Relaxed structures from a DFT study of Al in place of Hf paired with a vacancy of O at the 180° domain wall on (110) in polar orthorhombic (Pca21) HfO2

They can include metastable forms and reference structures, such as a clean host or a free molecule. Learned potentials proposed many of the starting structures, and made any amorphous part.

The defect with the wall at one place (AlHf71O143, charge +1), relaxed in r2SCAN+rVV10:
215
Lattice="10.0866 0 0 5.0433 7.2485 0 -0.0003 -2.2164 32.4521" pbc="T T T"
O 2.193 1.998 0.062
O 7.239 1.998 0.06
Hf 7.627 3.909 0.723
Hf 12.671 3.909 0.721
Hf 2.379 0.131 0.843
Hf 7.422 0.132 0.841
O 4.537 2.899 1.028
O 9.581 2.9 1.03
O 6.272 5.582 1.017
O 11.315 5.582 1.015
O 8.791 5.632 1.11
O 13.833 5.633 1.109
O 3.707 0.572 2.447
O 8.75 0.572 2.446
O 6.947 3.271 2.522
O 11.99 3.272 2.521
O 1.192 0.595 2.622
O 6.235 0.595 2.621
Hf 4.995 6.058 2.75
Hf 10.039 6.057 2.75
Hf 5.019 2.296 2.9
Hf 10.062 2.295 2.901
O 4.384 4.232 3.416
O 9.427 4.232 3.417
O 6.884 5.731 3.768
O 11.927 5.731 3.767
Hf 2.489 0.44 4.316
Hf 7.531 0.44 4.316
Hf 7.545 3.934 4.441
Hf 12.589 3.934 4.441
O 3.755 2.103 4.625
O 8.798 2.103 4.626
O 6.277 2.218 4.701
O 11.32 2.218 4.701
O 9.374 6.65 4.656
O 14.417 6.65 4.656
O 3.754 4.293 6.108
O 8.797 4.293 6.109
O 1.807 -0.141 6.153
O 6.85 -0.14 6.153
O 6.275 4.407 6.184
O 11.318 4.408 6.183
Hf 5.022 2.575 6.37
Hf 10.065 2.575 6.37
Hf 5.007 6.07 6.495
Hf 10.05 6.07 6.496
O 4.358 0.778 7.041
O 9.401 0.778 7.042
O 6.901 2.278 7.393
O 11.945 2.277 7.392
Hf 7.536 4.214 7.911
Hf 12.579 4.214 7.909
Hf 2.468 0.452 8.062
Hf 7.511 0.452 8.062
O 8.751 5.915 8.189
O 13.793 5.915 8.187
O 4.419 3.237 8.287
O 9.462 3.238 8.287
O 6.222 5.939 8.363
O 11.265 5.939 8.363
O 1.216 0.879 9.699
O 6.258 0.878 9.7
O 3.74 0.928 9.794
O 8.783 0.928 9.793
O 7.049 3.61 9.781
O 12.092 3.609 9.778
Hf 9.935 6.38 9.971
Hf 14.977 6.38 9.967
Hf 5.095 2.6 10.09
Hf 10.138 2.6 10.089
O 4.702 4.513 10.743
O 9.748 4.513 10.747
O 7.879 6.107 10.887
O 12.92 6.109 10.887
Hf 2.45 0.771 11.524
Hf 7.492 0.773 11.523
Hf 7.695 4.241 11.642
Hf 12.738 4.24 11.637
O 0.488 -0.234 11.846
O 3.805 2.442 11.836
O 8.848 2.443 11.836
O 5.53 -0.231 11.853
O 6.331 2.491 11.933
O 11.376 2.491 11.93
O 3.117 0.128 13.347
O 8.158 0.139 13.349
O 6.364 4.681 13.262
O 11.404 4.689 13.254
O 8.882 4.709 13.449
O 13.925 4.708 13.438
Hf 5.075 2.923 13.547
Hf 10.12 2.923 13.543
Hf 5.043 -0.831 13.71
Hf 10.089 -0.834 13.701
O 10.732 1.096 14.238
O 5.682 1.101 14.253
O 3.198 2.59 14.598
O 8.243 2.591 14.607
Hf 7.576 4.558 15.114
Hf 12.616 4.568 15.098
Hf 2.514 0.808 15.249
Hf 7.555 0.802 15.252
O 1.264 -1.042 15.442
O 6.308 -1.024 15.455
O 8.834 -0.9 15.525
O 5.739 3.505 15.473
O 10.787 3.506 15.457
O 3.787 -0.897 15.55
O 11.363 1.138 16.929
O 13.305 4.007 16.918
O 6.301 1.162 16.976
O 8.827 1.247 17.042
O 8.219 3.983 16.956
O 3.786 1.274 17.084
Hf 10.112 -0.559 17.166
Hf 5.044 -0.541 17.205
Hf 10.072 2.916 17.262
Hf 5.036 2.961 17.294
O 10.737 4.876 17.793
O 5.73 4.864 17.854
O 3.225 -0.857 18.289
O 8.298 -0.858 18.275
Hf 2.566 1.09 18.794
Hf 7.55 1.065 18.767
Hf 12.538 4.622 18.811
Hf 7.574 4.589 18.872
O 11.324 2.724 18.962
O 10.853 0.003 19.11
O 3.719 2.95 19.098
O 8.805 2.89 19.116
O 5.792 -0.061 19.217
O 6.244 2.704 19.167
O 11.364 4.838 20.508
O 3.606 0.643 20.604
O 8.317 0.613 20.59
O 6.306 4.955 20.551
O 8.885 5.1 20.635
Al 4.978 -0.684 20.727
Hf 10.115 3.198 20.735
Hf 4.915 3.385 20.725
O 13.863 5.087 20.665
Hf 10.094 -0.488 20.898
O 10.913 1.412 21.356
O 8.319 2.906 21.834
O 3.187 2.967 21.861
O 6.163 -0.399 22.19
Hf 7.62 4.846 22.339
Hf 12.495 4.904 22.354
Hf 2.59 1.079 22.461
Hf 7.666 1.128 22.548
O 1.227 -0.749 22.595
O 5.836 3.435 22.58
O 10.756 3.811 22.68
O 3.712 -0.678 22.792
O 8.769 -0.593 22.773
O 6.344 1.36 24.13
O 11.379 1.43 24.115
O 13.384 4.307 24.121
O 3.81 1.553 24.209
O 8.862 1.552 24.246
O 8.293 4.258 24.17
Hf 5.019 -0.278 24.344
Hf 10.127 -0.285 24.407
Hf 5.073 3.213 24.501
Hf 10.12 3.221 24.517
O 10.927 5.217 24.842
O 5.802 5.14 24.92
O 3.249 -0.583 25.467
O 8.318 -0.577 25.472
Hf 7.575 1.337 25.994
Hf 2.551 1.357 25.969
Hf 7.598 4.844 26.093
Hf 12.662 4.86 26.073
O 6.33 3.029 26.21
O 11.379 3.061 26.202
O 5.747 0.299 26.302
O 10.819 0.297 26.305
O 3.817 3.141 26.312
O 8.863 3.147 26.335
O 6.318 5.196 27.722
O 11.366 5.204 27.708
O 3.243 0.8 27.794
O 8.286 0.788 27.804
O 8.845 5.327 27.827
O 13.891 5.325 27.823
Hf 5.053 3.486 28.02
Hf 10.103 3.494 28.022
Hf 5.071 -0.263 28.136
Hf 10.117 -0.266 28.148
O 10.784 1.701 28.65
O 5.742 1.702 28.657
O 8.227 3.195 29.025
O 13.265 3.197 29.018
Hf 7.584 5.128 29.562
Hf 12.626 5.131 29.557
Hf 2.572 1.37 29.715
Hf 7.614 1.371 29.722
O 1.331 -0.414 29.812
O 6.375 -0.414 29.811
O 5.658 4.158 29.917
O 10.704 4.163 29.917
O 3.857 -0.387 30
O 8.904 -0.389 30.001
O 3.823 1.804 31.33
O 8.867 1.803 31.333
O 6.34 1.851 31.426
O 11.383 1.851 31.423
O 8.07 4.532 31.415
O 13.113 4.533 31.411
Hf 5.187 0.054 31.619
Hf 10.231 0.054 31.623
Hf 4.983 3.522 31.741
Hf 10.027 3.522 31.741
O 0.327 -1.814 32.374
O 5.371 -1.813 32.374

The defect with the wall at one place (AlHf71O143, charge +1), relaxed in r2SCAN+rVV10:
215
Lattice="10.0866 0 0 5.0433 7.2485 0 -0.0003 -2.2164 32.4521" pbc="T T T"
O 2.255 2.009 0.084
O 7.301 2.01 0.084
Hf 7.685 3.922 0.72
Hf 12.727 3.921 0.721
Hf 2.438 0.142 0.839
Hf 7.482 0.142 0.834
O 4.602 2.915 1.043
O 9.647 2.918 1.05
O 6.33 5.593 1.033
O 11.372 5.592 1.033
O 8.846 5.64 1.13
O 13.888 5.641 1.127
O 3.77 0.582 2.459
O 8.816 0.59 2.451
O 7.019 3.288 2.546
O 12.06 3.278 2.544
O 1.252 0.61 2.646
O 6.296 0.609 2.635
Hf 5.058 6.073 2.74
Hf 10.103 6.073 2.745
Hf 5.088 2.315 2.898
Hf 10.134 2.318 2.907
O 4.445 4.246 3.435
O 9.496 4.251 3.45
O 6.934 5.74 3.804
O 11.979 5.74 3.795
Hf 2.558 0.459 4.311
Hf 7.604 0.469 4.295
Hf 7.622 3.951 4.449
Hf 12.663 3.957 4.446
O 3.827 2.108 4.639
O 8.869 2.125 4.652
O 6.344 2.25 4.722
O 11.39 2.253 4.747
O 9.438 6.654 4.67
O 14.476 6.656 4.654
O 6.916 -0.092 6.115
O 3.814 4.287 6.126
O 1.915 -0.115 6.153
O 8.876 4.312 6.173
O 6.35 4.397 6.239
O 11.392 4.423 6.28
Hf 5.066 2.591 6.363
Hf 10.133 2.609 6.402
Hf 5.106 6.066 6.459
Hf 10.142 6.111 6.491
O 9.484 0.777 6.99
O 4.404 0.765 7.051
O 6.879 2.291 7.472
O 11.952 2.292 7.487
Hf 7.683 0.523 8.008
Hf 7.628 4.215 7.964
Hf 12.612 4.24 7.991
Hf 2.56 0.49 8.069
O 13.94 5.874 8.159
O 4.324 3.152 8.308
O 6.373 6.04 8.313
O 11.458 6.099 8.295
O 9.385 3.089 8.414
O 8.934 5.853 8.364
O 8.855 0.738 9.707
O 3.828 0.856 9.748
O 1.248 1.001 9.832
O 6.86 3.763 9.787
O 11.572 3.792 9.801
O 6.357 0.988 9.863
Al 10.201 2.467 9.923
Hf 5.062 6.346 9.932
Hf 10.262 6.534 9.923
Hf 5.083 2.661 10.095
O 4.263 4.562 10.553
O 6.857 6.055 11.031
O 11.989 6.115 11.059
O 9.016 2.754 11.386
Hf 2.513 0.747 11.536
Hf 7.725 0.805 11.552
Hf 12.586 4.229 11.658
Hf 7.511 4.278 11.745
O 4.297 -0.666 11.777
O 3.863 2.4 11.793
O 9.463 -0.289 11.878
O 11.465 2.471 11.989
O 6.409 2.556 11.971
O 6.835 0.208 13.318
O 8.832 4.509 13.328
O 13.883 4.579 13.313
O 1.84 0.159 13.368
O 6.314 4.701 13.443
O 11.366 4.702 13.407
Hf 10.157 2.872 13.54
Hf 5.049 2.864 13.604
Hf 5.06 -0.886 13.698
Hf 10.1 -0.879 13.714
O 9.291 1.118 14.037
O 4.33 1.04 14.117
O 6.857 2.572 14.67
O 11.926 2.566 14.665
Hf 7.6 4.486 15.191
Hf 12.624 4.506 15.166
Hf 2.534 0.745 15.29
Hf 7.556 0.761 15.27
O 8.841 -1.038 15.399
O 8.846 6.178 15.407
O 1.269 -0.952 15.533
O 6.315 -0.959 15.509
O 4.356 3.446 15.503
O 9.429 3.448 15.499
O 3.815 1.096 16.92
O 8.853 1.104 16.905
O 6.328 1.226 17.02
O 11.374 1.228 17.025
O 6.889 3.938 17.001
O 11.933 3.949 16.992
Hf 5.08 -0.613 17.218
Hf 10.116 -0.605 17.219
Hf 5.059 2.883 17.345
Hf 10.105 2.886 17.334
O 4.392 4.85 17.847
O 9.434 4.851 17.854
O 1.906 -0.904 18.223
O 6.954 -0.903 18.215
Hf 2.549 1.028 18.759
Hf 7.593 1.032 18.755
Hf 7.562 4.52 18.919
Hf 12.604 4.518 18.913
O 3.758 2.735 19.01
O 8.801 2.735 19.009
O 4.475 0.058 19.115
O 9.515 0.063 19.115
O 6.272 2.76 19.198
O 11.319 2.762 19.198
O 6.309 4.953 20.531
O 11.353 4.954 20.527
O 2.062 0.432 20.613
O 7.106 0.434 20.609
O 8.836 5 20.624
O 13.879 5.001 20.621
Hf 4.945 3.203 20.821
Hf 9.989 3.203 20.816
Hf 5.15 -0.577 20.938
Hf 10.192 -0.577 20.938
O 4.762 1.335 21.572
O 9.805 1.336 21.571
O 7.938 2.931 21.71
O 12.983 2.93 21.711
Hf 7.549 4.842 22.373
Hf 12.592 4.842 22.371
Hf 2.711 1.064 22.492
Hf 7.754 1.064 22.49
O 3.861 -0.734 22.666
O 8.905 -0.734 22.665
O 5.595 3.832 22.679
O 10.639 3.832 22.677
O 1.342 -0.683 22.76
O 6.386 -0.683 22.759
O 6.426 1.505 24.096
O 11.469 1.505 24.096
O 8.23 4.204 24.171
O 13.273 4.205 24.17
O 3.898 1.528 24.272
O 8.941 1.528 24.271
Hf 5.138 -0.258 24.399
Hf 10.181 -0.258 24.4
Hf 10.158 3.228 24.549
Hf 5.114 3.228 24.551
O 5.749 5.165 25.066
O 10.793 5.165 25.065
O 3.249 -0.585 25.417
O 8.292 -0.584 25.417
Hf 2.601 1.372 25.966
Hf 7.645 1.373 25.965
Hf 7.631 4.867 26.091
Hf 12.674 4.867 26.09
O 5.803 0.335 26.305
O 10.846 0.334 26.306
O 6.379 3.036 26.275
O 11.422 3.036 26.275
O 3.856 3.151 26.35
O 8.9 3.151 26.35
O 3.283 0.793 27.802
O 8.327 0.793 27.802
O 6.379 5.226 27.759
O 11.422 5.226 27.757
O 8.902 5.34 27.833
O 13.945 5.341 27.832
Hf 5.111 3.508 28.019
Hf 10.155 3.508 28.019
Hf 5.126 -0.246 28.145
Hf 10.169 -0.246 28.146
O 5.775 1.712 28.691
O 10.818 1.711 28.691
O 8.275 3.211 29.042
O 13.318 3.211 29.041
Hf 7.641 5.147 29.561
Hf 12.684 5.147 29.559
Hf 2.622 1.386 29.712
Hf 7.666 1.385 29.711
O 1.383 -0.401 29.838
O 6.427 -0.401 29.836
O 5.714 4.171 29.937
O 10.758 4.17 29.936
O 3.911 -0.377 30.012
O 8.955 -0.376 30.013
O 3.874 1.812 31.348
O 8.918 1.811 31.349
O 6.394 1.862 31.442
O 11.437 1.861 31.443
O 8.127 4.543 31.43
O 13.171 4.542 31.427
Hf 5.243 0.065 31.617
Hf 10.285 0.064 31.621
Hf 5.039 3.534 31.738
Hf 10.082 3.534 31.739
O 0.385 -1.802 32.397
O 5.431 -1.802 32.393

The defect with the wall at one place (AlHf71O143, charge +1), relaxed in r2SCAN+rVV10:
215
Lattice="10.0866 0 0 5.0433 7.2485 0 -0.0003 -2.2164 32.4521" pbc="T T T"
O 2.189 2 0.071
O 7.233 2 0.071
Hf 7.622 3.913 0.723
Hf 12.665 3.912 0.723
Hf 2.373 0.134 0.844
Hf 7.416 0.133 0.844
O 4.533 2.904 1.036
O 9.577 2.904 1.036
O 6.265 5.584 1.024
O 11.308 5.584 1.024
O 8.784 5.635 1.119
O 13.827 5.635 1.119
O 3.7 0.575 2.455
O 8.744 0.575 2.455
O 6.943 3.275 2.529
O 11.987 3.275 2.53
O 1.185 0.599 2.63
O 6.228 0.599 2.63
Hf 4.99 6.061 2.751
Hf 10.034 6.061 2.751
Hf 5.015 2.3 2.903
Hf 10.058 2.301 2.902
O 4.381 4.236 3.428
O 9.424 4.237 3.427
O 6.878 5.736 3.778
O 11.922 5.735 3.777
Hf 2.484 0.445 4.318
Hf 7.527 0.445 4.316
Hf 7.541 3.938 4.442
Hf 12.585 3.939 4.443
O 3.752 2.106 4.634
O 8.795 2.106 4.633
O 6.274 2.221 4.71
O 11.318 2.222 4.71
O 9.368 6.654 4.664
O 14.411 6.652 4.664
O 3.749 4.294 6.12
O 8.791 4.296 6.117
O 1.803 -0.135 6.161
O 6.845 -0.137 6.158
O 6.269 4.411 6.191
O 11.313 4.411 6.192
Hf 5.018 2.58 6.373
Hf 10.06 2.581 6.37
Hf 5.004 6.074 6.496
Hf 10.046 6.073 6.495
O 9.399 0.783 7.048
O 4.355 0.783 7.052
O 6.901 2.283 7.397
O 11.94 2.284 7.406
Hf 7.531 4.216 7.915
Hf 12.576 4.218 7.916
Hf 2.463 0.456 8.062
Hf 7.508 0.457 8.057
O 8.746 5.919 8.193
O 13.792 5.919 8.194
O 4.419 3.244 8.302
O 9.459 3.244 8.294
O 6.22 5.939 8.371
O 11.264 5.94 8.37
O 1.211 0.878 9.706
O 6.252 0.888 9.696
O 3.737 0.935 9.803
O 8.782 0.933 9.793
O 7.048 3.607 9.792
O 12.094 3.613 9.795
Hf 9.93 6.381 9.962
Hf 14.975 6.381 9.969
Hf 5.091 2.608 10.102
Hf 10.136 2.606 10.089
O 4.71 4.52 10.773
O 9.743 4.518 10.754
O 7.873 6.107 10.895
O 12.923 6.109 10.889
Hf 2.45 0.775 11.519
Hf 7.489 0.785 11.502
Hf 7.693 4.241 11.649
Hf 12.74 4.244 11.649
O 5.529 -0.231 11.838
O 8.852 2.45 11.838
O 0.486 -0.236 11.855
O 3.809 2.449 11.865
O 11.375 2.482 11.939
O 6.333 2.507 11.958
O 3.081 0.129 13.348
O 8.164 0.155 13.309
O 6.355 4.694 13.312
O 11.418 4.671 13.262
Hf 10.139 2.927 13.547
O 8.878 4.692 13.453
O 13.922 4.714 13.495
Hf 5.077 2.94 13.583
Hf 5.033 -0.862 13.675
Hf 10.076 -0.818 13.701
O 5.652 1.088 14.211
O 10.729 1.081 14.271
O 3.207 2.6 14.636
O 8.276 2.603 14.619
Hf 7.557 4.543 15.139
Hf 7.491 0.84 15.19
Hf 12.664 4.559 15.177
Hf 2.522 0.808 15.251
O 11.333 6.187 15.38
O 3.764 -0.89 15.504
O 8.767 -0.832 15.485
O 10.853 3.487 15.471
O 5.793 3.417 15.566
O 6.248 6.163 15.583
O 6.307 1.087 16.89
O 11.346 1.19 16.931
O 3.836 1.322 17.014
O 8.813 1.313 17.04
O 8.316 4.076 16.96
O 13.696 4.097 16.977
Hf 5.073 -0.576 17.12
Hf 9.961 -0.385 17.11
Al 4.998 2.767 17.085
Hf 10.096 2.984 17.273
O 10.906 4.877 17.741
O 3.275 -0.873 18.216
O 8.228 -0.812 18.237
O 6.16 3.077 18.563
Hf 2.576 1.072 18.721
Hf 7.454 1.131 18.735
Hf 12.678 4.548 18.839
Hf 7.667 4.599 18.923
O 0.791 -0.328 18.964
O 11.311 2.721 18.974
O 5.716 0.034 19.06
O 8.77 2.878 19.148
O 3.704 2.793 19.185
O 8.345 0.533 20.5
O 6.344 4.835 20.501
O 11.38 4.901 20.489
O 3.252 0.48 20.552
O 8.864 5.023 20.626
O 13.898 5.027 20.591
Hf 5.022 3.195 20.721
Hf 10.131 3.187 20.783
Hf 5.077 -0.554 20.896
Hf 10.118 -0.56 20.881
O 5.893 1.44 21.215
O 10.853 1.365 21.302
O 3.264 2.885 21.858
O 8.328 2.891 21.855
Hf 12.64 4.832 22.346
Hf 7.577 4.811 22.369
Hf 2.557 1.072 22.477
Hf 7.621 1.088 22.456
O 1.291 -0.746 22.588
O 6.339 -0.713 22.578
O 3.826 -0.618 22.72
O 8.865 -0.623 22.696
O 5.755 3.764 22.673
O 10.828 3.762 22.678
O 6.327 1.426 24.095
O 11.366 1.417 24.111
O 3.804 1.545 24.241
O 8.85 1.544 24.234
O 8.291 4.275 24.165
O 13.334 4.288 24.157
Hf 5.071 -0.281 24.403
Hf 10.108 -0.29 24.4
Hf 5.07 3.216 24.512
Hf 10.117 3.212 24.524
O 5.769 5.165 25.003
O 10.811 5.165 24.996
O 3.232 -0.586 25.443
O 8.271 -0.584 25.435
Hf 2.548 1.354 25.972
Hf 7.591 1.358 25.967
Hf 7.593 4.857 26.101
Hf 12.637 4.856 26.095
O 6.331 3.032 26.223
O 11.374 3.032 26.225
O 5.755 0.317 26.311
O 10.796 0.312 26.31
O 3.808 3.146 26.334
O 8.855 3.144 26.335
O 6.321 5.204 27.741
O 11.364 5.205 27.739
O 3.237 0.792 27.799
O 8.279 0.793 27.795
O 8.844 5.332 27.831
O 13.888 5.333 27.827
Hf 5.052 3.494 28.018
Hf 10.097 3.495 28.022
Hf 5.07 -0.258 28.147
Hf 10.113 -0.258 28.147
O 5.729 1.705 28.671
O 10.774 1.705 28.67
O 8.22 3.201 29.029
O 13.263 3.201 29.029
Hf 7.58 5.135 29.565
Hf 12.624 5.135 29.563
Hf 2.567 1.375 29.717
Hf 7.61 1.375 29.715
O 1.327 -0.409 29.823
O 6.371 -0.41 29.823
O 5.653 4.163 29.926
O 10.697 4.163 29.927
O 3.854 -0.385 30.006
O 8.897 -0.384 30.005
O 3.817 1.806 31.339
O 8.86 1.805 31.338
O 6.335 1.854 31.432
O 11.378 1.854 31.433
O 8.064 4.533 31.423
O 13.108 4.534 31.422
Hf 5.183 0.057 31.623
Hf 10.226 0.057 31.622
Hf 4.978 3.525 31.742
Hf 10.021 3.525 31.743
O 0.322 -1.81 32.384
O 5.365 -1.811 32.384

The defect with the wall at one place (AlHf71O143, charge +1), relaxed in r2SCAN+rVV10:
215
Lattice="10.0866 0 0 5.0433 7.2485 0 -0.0003 -2.2164 32.4521" pbc="T T T"
O 2.191 2.001 0.072
O 7.234 2.001 0.072
Hf 7.623 3.912 0.726
Hf 12.666 3.912 0.726
Hf 2.374 0.134 0.844
Hf 7.418 0.134 0.843
O 4.535 2.904 1.037
O 9.579 2.904 1.037
O 6.267 5.585 1.024
O 11.31 5.584 1.024
O 8.785 5.634 1.118
O 13.828 5.634 1.118
O 3.704 0.573 2.453
O 8.747 0.573 2.452
O 6.944 3.272 2.533
O 11.987 3.272 2.533
O 1.187 0.595 2.634
O 6.23 0.596 2.634
Hf 4.99 6.058 2.751
Hf 10.034 6.058 2.752
Hf 5.016 2.299 2.904
Hf 10.06 2.299 2.903
O 4.376 4.232 3.429
O 9.419 4.232 3.429
O 6.87 5.726 3.786
O 11.915 5.726 3.783
Hf 2.486 0.441 4.32
Hf 7.529 0.441 4.317
Hf 12.587 3.936 4.449
Hf 7.543 3.936 4.45
O 3.752 2.102 4.635
O 8.795 2.102 4.633
O 6.272 2.227 4.718
O 11.316 2.226 4.717
O 9.364 6.641 4.661
O 14.407 6.64 4.661
O 1.804 -0.133 6.148
O 6.845 -0.133 6.144
O 3.746 4.284 6.133
O 8.789 4.286 6.132
O 6.27 4.397 6.231
O 11.313 4.396 6.226
Hf 5.01 2.571 6.38
Hf 10.051 2.572 6.374
Hf 5.008 6.071 6.497
Hf 10.049 6.069 6.497
O 4.333 0.764 7.026
O 9.375 0.765 7.022
O 6.854 2.267 7.44
O 11.891 2.267 7.444
Hf 12.572 4.208 7.947
Hf 7.526 4.207 7.952
Hf 2.487 0.461 8.068
Hf 7.529 0.458 8.06
O 8.793 5.882 8.233
O 13.838 5.881 8.231
O 4.322 3.162 8.32
O 9.365 3.163 8.313
O 6.272 5.992 8.338
O 11.314 5.989 8.327
O 8.787 0.804 9.738
O 3.735 0.808 9.75
O 1.222 0.92 9.832
O 6.256 0.932 9.818
O 6.839 3.637 9.806
O 11.886 3.631 9.802
Hf 5.014 6.345 9.989
Hf 10.057 6.339 9.988
Hf 4.997 2.596 10.144
Hf 10.047 2.591 10.123
O 4.346 4.558 10.685
O 9.381 4.552 10.678
O 11.933 6.046 11.021
O 6.865 6.044 11.07
Hf 2.492 0.732 11.547
Hf 7.52 0.743 11.519
Hf 7.499 4.218 11.707
Hf 12.559 4.217 11.69
O 8.751 2.431 11.82
O 4.398 -0.248 11.91
O 9.444 -0.24 11.93
O 3.714 2.434 11.856
O 11.271 2.439 12.011
O 6.221 2.472 12.023
O 11.307 4.628 13.316
O 1.999 0.112 13.446
O 7.027 0.126 13.374
O 6.244 4.64 13.395
O 8.778 4.685 13.43
O 13.833 4.697 13.455
Hf 9.938 2.897 13.588
Hf 5.081 -0.909 13.691
Hf 10.132 -0.864 13.701
Hf 4.908 2.902 13.673
O 4.734 1.013 14.379
O 9.776 1.038 14.413
O 7.883 2.633 14.508
O 2.889 2.63 14.561
Hf 7.624 0.765 15.209
Hf 7.471 4.524 15.179
Hf 12.561 4.547 15.161
Hf 2.667 0.762 15.272
O 3.782 -1.023 15.438
O 8.807 -0.983 15.429
O 6.305 -1.044 15.49
O 10.627 3.522 15.462
O 5.566 3.46 15.641
O 1.256 -1.045 15.695
O 6.405 1.061 16.847
O 11.411 1.262 16.867
O 3.892 1.292 17.048
O 8.855 1.326 17.045
O 8.245 4.013 16.976
O 13.437 4.003 16.976
Hf 5.095 -0.549 17.114
Hf 10.01 -0.333 17.083
Al 4.848 2.848 17.205
Hf 10.096 3.004 17.308
O 10.82 4.888 17.815
O 3.25 -0.87 18.186
O 8.267 -0.83 18.2
O 6.162 3.073 18.587
Hf 2.577 1.08 18.717
Hf 7.464 1.147 18.701
Hf 12.645 4.581 18.847
O 0.78 -0.242 18.945
Hf 7.678 4.6 18.916
O 5.733 0.054 19.048
O 11.33 2.72 19.016
O 3.753 2.825 19.116
O 8.779 2.875 19.159
O 3.25 0.501 20.538
O 8.321 0.53 20.489
O 6.333 4.874 20.477
O 11.369 4.926 20.506
O 8.861 5.038 20.625
O 13.891 5.036 20.59
Hf 5.03 3.215 20.714
Hf 10.13 3.2 20.793
Hf 5.08 -0.536 20.892
Hf 10.106 -0.542 20.87
O 5.869 1.451 21.232
O 10.83 1.374 21.325
O 3.249 2.896 21.822
O 8.313 2.905 21.847
Hf 12.639 4.846 22.344
Hf 7.615 1.1 22.448
Hf 7.574 4.83 22.363
Hf 2.552 1.088 22.473
O 1.288 -0.733 22.58
O 6.337 -0.701 22.581
O 3.824 -0.6 22.71
O 8.864 -0.61 22.689
O 5.75 3.784 22.661
O 10.828 3.771 22.684
O 6.327 1.441 24.092
O 11.367 1.428 24.112
O 3.803 1.559 24.231
O 8.85 1.555 24.229
O 8.291 4.29 24.158
O 13.335 4.294 24.151
Hf 5.071 -0.269 24.397
Hf 10.108 -0.278 24.393
Hf 5.073 3.228 24.507
Hf 10.116 3.223 24.525
O 5.771 5.176 24.996
O 10.81 5.177 24.995
O 3.233 -0.575 25.437
O 8.271 -0.575 25.429
Hf 2.55 1.364 25.968
Hf 7.591 1.367 25.963
Hf 7.594 4.868 26.097
Hf 12.637 4.866 26.092
O 6.332 3.043 26.22
O 11.375 3.042 26.224
O 5.755 0.328 26.306
O 10.796 0.32 26.307
O 3.81 3.154 26.329
O 8.855 3.154 26.332
O 6.322 5.212 27.739
O 11.366 5.213 27.737
O 3.238 0.799 27.796
O 8.28 0.8 27.792
O 8.845 5.339 27.828
O 13.888 5.34 27.824
Hf 5.053 3.501 28.015
Hf 10.098 3.502 28.021
Hf 10.114 -0.25 28.144
Hf 5.072 -0.25 28.145
O 5.732 1.712 28.668
O 10.775 1.712 28.668
O 8.223 3.207 29.028
O 13.265 3.207 29.027
Hf 7.581 5.14 29.564
Hf 12.626 5.14 29.562
Hf 2.568 1.38 29.716
Hf 7.611 1.38 29.714
O 1.328 -0.404 29.822
O 6.372 -0.404 29.821
O 5.655 4.167 29.925
O 10.7 4.167 29.926
O 3.856 -0.379 30.004
O 8.898 -0.379 30.003
O 3.818 1.808 31.339
O 8.861 1.807 31.339
O 6.336 1.856 31.432
O 11.379 1.856 31.433
O 8.066 4.537 31.422
O 13.11 4.538 31.421
Hf 5.184 0.059 31.622
Hf 10.227 0.059 31.622
Hf 4.98 3.527 31.741
Hf 10.023 3.527 31.742
O 0.324 -1.809 32.383
O 5.368 -1.809 32.383
